Monoclinic Sr2As2O2S3 from first principles

This crystal was modelled from Sr2Bi2O2S3 (C2/m; itself a constructed crystal) by replacing Bi by As.

VASP relaxed the cell in r2SCAN, with PBE PAW potentials (O, S, As, Sr_sv), a 520 eV cutoff, Gaussian smearing of 0.02 eV. That geometry also served for the hybrid HSE06 (VASP). A copy was also relaxed with PBEsol (VASP) and the machine-learned potential MACE-MPA-0.

Computing times, on virtual CPUs of a shared Intel Xeon server
Method | k-points | One run
r2SCAN (VASP) | 7×7×7 | 3.8 min on 4 CPUs
PBEsol (VASP) | 7×7×7 | 3.2 min on 2 CPUs
mBJ (VASP) | 7×7×7 | 11 min on 2 CPUs
HSE06 (VASP) | 4×4×4 | 6.4 min on 16 CPUs
MACE-MPA-0 | n/a | under 1 s on 1 CPU
One run is the wall time to compute the 9-atom cell from scratch, at fixed geometry with those k-points, plus any analysis of its bands, orbitals and charges, which differs between methods.

A machine-learned potential finds that this structure, once disturbed, distorts and gains at least 32 meV per atom. The formation energy's elemental references include the S8 molecule.

Band gap (eV): r2SCAN gives 1.44, HSE06 gives 1.84, PBEsol gives 1.15
Formation energy (eV/atom): r2SCAN gives −1.620, PBEsol gives −1.516, MACE-MPA-0 gives −1.487
Volume per atom (Å³): r2SCAN gives 20.40, PBEsol gives 19.75, MACE-MPA-0 gives 20.92
Harmonic-mean hole mass (m_e): r2SCAN gives 0.38, PBEsol gives 0.37

In r2SCAN the gap is indirect; the valence edge is mainly S p; the conduction edge is mainly As p.

At 0 K, MACE-MPA-0 finds it unstable, with imaginary vibration at the zone centre (down to 154i cm⁻¹).

Monoclinic, C2/m (No. 12), with a = 12.908 Å, b = 3.785 Å, c = 9.324 Å, β = 126.3°
O 4i (0.3152, 0, 0.661)
S 2a (0, 0, 0), 4i (0.3550, 0, 0.286)
Sr 4i (0.0832, 0, 0.382)
As 4i (0.6855, 0, 0.152)

Sr has 3 O at 2.46 to 2.55 and 3 S at 3.05 to 3.15 Å; As has 1 O at 1.75 and 4 S at 2.59 to 2.70 Å.